Relaxed structures: AlSb/In0.1875Al0.375Ga0.4375Sb on Al0.1875Ga0.8125Sb(001)

Each layer is strained to the substrate's lattice, and an alloy is one quasirandom cell.

Bulk In0.1875Al0.375Ga0.4375Sb, strained in its (001) plane (6 Al, 7 Ga, 3 In and 16 Sb atoms), relaxed in r2SCAN+rVV10:
32
Lattice="8.655 0 0 0 8.655 0 0 0 12.5842" pbc="T T T"
Ga 4.334 4.333 0.804
In 8.651 4.333 0.79
Ga 4.333 8.65 0.802
In 8.652 8.649 0.79
Sb 6.396 -0.001 2.423
Sb 2.249 4.34 2.425
Sb 6.409 4.327 2.438
Sb 2.262 8.648 2.412
Ga 2.212 6.502 3.949
Al 2.208 2.159 3.951
Ga 6.441 2.154 3.954
Ga 6.445 6.499 3.952
Sb 8.643 2.083 5.423
Sb 0.001 6.567 5.413
Sb 4.334 2.172 5.55
Sb 4.328 6.484 5.538
Ga 4.334 4.333 7.071
In 8.652 4.331 7.073
Al 8.648 8.649 7.067
Al 4.332 8.652 7.076
Sb 2.175 0.001 8.622
Sb 6.477 8.646 8.636
Sb 2.27 4.326 8.692
Sb 6.39 4.335 8.703
Al 2.22 2.148 10.208
Al 6.437 2.148 10.213
Al 2.216 6.506 10.201
Ga 6.433 6.506 10.206
Sb 0.002 2.166 11.644
Sb 8.644 6.489 11.633
Sb 4.335 6.503 11.836
Sb 4.328 2.152 11.851

A superlattice of the two layers (31 Al, 12 Ga, 5 In and 48 Sb atoms), relaxed in r2SCAN:
96
Lattice="8.655 0 0 0 8.655 0 0 0 37.4991" pbc="T T T"
Al 8.653 4.328 0.74
Al 8.652 8.654 0.736
Al 4.331 4.329 0.79
Al 4.33 8.654 0.789
Sb 2.15 0 2.312
Sb 2.151 4.327 2.313
Sb 6.505 4.33 2.318
Sb 6.505 8.652 2.316
Al 2.158 2.163 3.865
Al 6.499 2.163 3.865
Al 2.157 6.492 3.865
Al 6.499 6.492 3.87
Sb 0.001 2.164 5.421
Sb 4.328 2.163 5.411
Sb 0.002 6.491 5.423
Sb 4.327 6.491 5.412
Al 0.002 0 6.969
Al 4.328 0 6.966
Al 0.002 4.327 6.969
Al 4.328 4.327 6.966
Sb 2.164 0 8.517
Sb 6.494 0 8.517
Sb 2.163 4.327 8.518
Sb 6.494 4.327 8.517
Al 2.16 2.163 10.068
Al 6.498 2.163 10.067
Al 2.16 6.492 10.068
Al 6.498 6.492 10.068
Sb 0.002 2.163 11.631
Sb 4.329 2.163 11.602
Sb 0.002 6.492 11.632
Sb 4.329 6.492 11.603
Al 4.329 0 13.147
Al 4.329 4.327 13.145
Al 0.002 0 13.191
Al 0.002 4.327 13.186
Sb 2.191 0 14.72
Sb 6.468 0.001 14.719
Sb 2.189 4.327 14.715
Sb 6.47 4.327 14.714
Al 2.207 2.166 16.27
Al 6.451 2.166 16.27
Al 2.207 6.489 16.268
Al 6.452 6.489 16.265
Sb 0.002 2.164 17.72
Sb 0 6.491 17.716
Sb 4.329 2.171 17.893
Sb 4.332 6.484 17.888
Ga 4.33 8.652 19.422
Ga 4.33 4.33 19.453
In 8.654 4.33 19.451
In -0.001 8.653 19.452
Sb 6.385 -0.001 21.061
Sb 2.252 4.336 21.079
Sb 6.404 4.327 21.086
Sb 2.272 8.652 21.056
Al 2.209 2.157 22.6
Ga 6.433 2.153 22.598
Ga 2.215 6.504 22.592
Ga 6.439 6.501 22.595
Sb 8.64 2.081 24.065
Sb 0 6.57 24.053
Sb 4.332 2.17 24.199
Sb 4.327 6.486 24.186
Ga 4.333 4.333 25.715
In 8.651 4.331 25.716
Al 8.647 8.649 25.707
Al 4.33 8.652 25.723
Sb 2.172 0.001 27.264
Sb 2.269 4.326 27.337
Sb 6.387 4.335 27.347
Sb 6.477 8.647 27.277
Al 2.219 2.145 28.849
Al 2.213 6.509 28.842
Ga 6.429 6.508 28.847
Al 6.436 2.146 28.854
Sb 0.001 2.165 30.282
Sb 8.642 6.49 30.27
Sb 4.327 2.144 30.492
Sb 4.332 6.51 30.478
Ga 4.333 4.333 32.015
In 8.651 4.333 32.009
Ga 4.333 8.649 32.047
In 8.651 8.649 32.01
Sb 2.252 4.339 33.638
Sb 2.245 8.646 33.65
Sb 6.404 4.327 33.651
Sb 6.412 8.654 33.662
Al 2.194 2.168 35.173
Ga 6.454 2.165 35.18
Ga 2.197 6.49 35.176
Ga 6.458 6.489 35.18
Sb 8.646 2.168 36.681
Sb 0 6.487 36.676
Sb 4.327 6.491 36.749
Sb 4.329 2.165 36.755
